Relaxed structures: Pnma Pd3B(001) on P42/mnm RuO2(100)

1 cell of Pd3B(001) on 3 of RuO2(100), with [100] along [01-1]; the film is strained by +1.0% and −0.9% in the plane and +0.2% along its normal. The learned potential PET-MAD placed the film on the substrate, for up to three pairs of terminations. DFT then relaxed up to 6 Å on each side of the interface, with the rest of the substrate held and the rest of the film rigid, and the same atoms of each slab alone.

The interface (10 B, 36 O, 30 Pd and 18 Ru atoms), relaxed in r2SCAN+rVV10:
94
Lattice="3.1103 4.4686 0 -6.2205 4.4686 0 0 0 38.4" pbc="T T F"
O -0.001 1.589 6.837
O -3.111 6.058 6.837
O -0.001 6.058 6.837
Ru -1.556 2.157 7.765
Ru -4.666 6.625 7.765
Ru -1.556 6.625 7.765
O -3.109 3.132 8.61
O 0.001 3.132 8.61
O -3.109 7.601 8.61
O -4.665 5.34 9.138
O -1.555 5.34 9.138
O 1.555 5.34 9.138
Ru 0 0.006 10.006
Ru -3.11 4.475 10.006
Ru 0 4.475 10.006
O -4.665 3.604 10.875
O -1.554 3.604 10.875
O 1.556 3.604 10.875
O 0.001 1.369 11.386
O -3.11 5.838 11.386
O 0.001 5.838 11.386
Ru -1.555 2.234 12.249
Ru 1.555 2.234 12.249
Ru -1.555 6.703 12.249
O -3.11 3.104 13.119
O 0 3.104 13.119
O -3.11 7.572 13.119
O -4.665 5.338 13.614
O -1.555 5.338 13.614
O 1.555 5.338 13.614
Ru -3.112 4.465 14.479
Ru -0.004 4.468 14.48
Ru 3.108 4.465 14.475
O -4.667 3.597 15.341
O -1.559 3.6 15.345
O 1.55 3.592 15.327
O -0.009 1.354 15.859
O -3.104 5.821 15.863
O -0.011 5.832 15.859
Ru -1.571 2.248 16.726
Ru 1.552 2.243 16.705
Ru -1.553 6.719 16.727
O -0.001 3.129 17.513
O -3.111 7.602 17.531
O -3.127 3.155 17.57
O 1.541 5.351 18.102
O -4.662 5.415 18.161
O -1.556 5.381 18.159
Ru 0.001 4.418 18.894
Ru -3.113 8.909 18.885
Ru -3.141 4.49 18.964
O -1.567 3.208 19.636
O 1.589 3.486 19.719
O -4.711 3.658 19.86
B -1.914 2.475 20.682
Pd -0.891 6.381 21.072
Pd -3.801 6.562 21.169
Pd 1.348 4.9 21.287
Pd -2.531 4.221 21.919
Pd -5.317 4.393 21.921
Pd -0.228 2.667 22.014
B -0.559 4.793 22.43
B -4.215 5.849 23.036
Pd -2.453 1.793 23.517
Pd 1.831 3.513 23.644
Pd -2.189 6.406 23.581
Pd 0.253 1.274 24.308
Pd -3.754 4.169 24.348
Pd -0.859 4.005 24.425
B -2.632 8.113 24.869
B -1.938 2.412 25.484
Pd 1.359 4.787 26.029
Pd -0.856 6.383 26.023
Pd -3.728 6.554 25.951
Pd -0.192 2.543 26.747
Pd -2.409 4.146 26.742
Pd -5.287 4.327 26.831
B -0.397 4.636 27.265
B -4.197 5.896 27.912
Pd 1.808 3.509 28.435
Pd 0.684 6.201 28.37
Pd -2.188 6.374 28.436
Pd 0.254 1.261 29.146
Pd -3.76 4.137 29.141
Pd -0.878 3.954 29.248
B -2.674 8.078 29.74
B -1.977 2.353 30.363
Pd -3.726 6.566 30.769
Pd 1.396 4.755 30.924
Pd -0.887 6.389 30.933
B -0.508 4.485 31.492
Pd -0.189 2.484 31.562
Pd -2.484 4.123 31.557
Pd -5.275 4.339 31.564

The strained slab of Pnma Pd3B(001) alone (10 B and 30 Pd atoms), relaxed in r2SCAN+rVV10:
40
Lattice="3.1103 4.4686 0 -6.2205 4.4686 0 0 0 24" pbc="T T F"
Pd 1.368 4.725 6.824
Pd -0.94 6.367 6.823
Pd -3.733 6.577 6.841
B -2.072 2.258 6.869
Pd -0.17 2.528 7.476
Pd -2.455 4.158 7.47
Pd -5.295 4.327 7.63
B -0.423 4.615 8.005
B -4.242 5.848 8.659
Pd 0.674 6.202 9.122
Pd 1.805 3.509 9.247
Pd -2.209 6.381 9.246
Pd 0.248 1.284 9.95
Pd -3.749 4.149 9.949
Pd -0.873 3.978 10.006
B -2.653 8.128 10.479
B -1.955 2.417 11.099
Pd 1.341 4.782 11.637
Pd -0.866 6.373 11.636
Pd -3.747 6.559 11.567
Pd -0.206 2.543 12.363
Pd -2.423 4.147 12.358
Pd -5.301 4.327 12.447
B -0.411 4.636 12.88
B -4.212 5.896 13.528
Pd 0.67 6.201 13.986
Pd 1.793 3.509 14.051
Pd -2.203 6.374 14.052
Pd 0.239 1.261 14.762
Pd -3.775 4.137 14.757
Pd -0.893 3.954 14.864
B -2.688 8.079 15.356
B -1.992 2.353 15.979
Pd -3.74 6.566 16.385
Pd 1.382 4.755 16.54
Pd -0.901 6.389 16.549
B -0.522 4.485 17.108
Pd -0.204 2.484 17.178
Pd -2.498 4.123 17.173
Pd -5.289 4.34 17.18
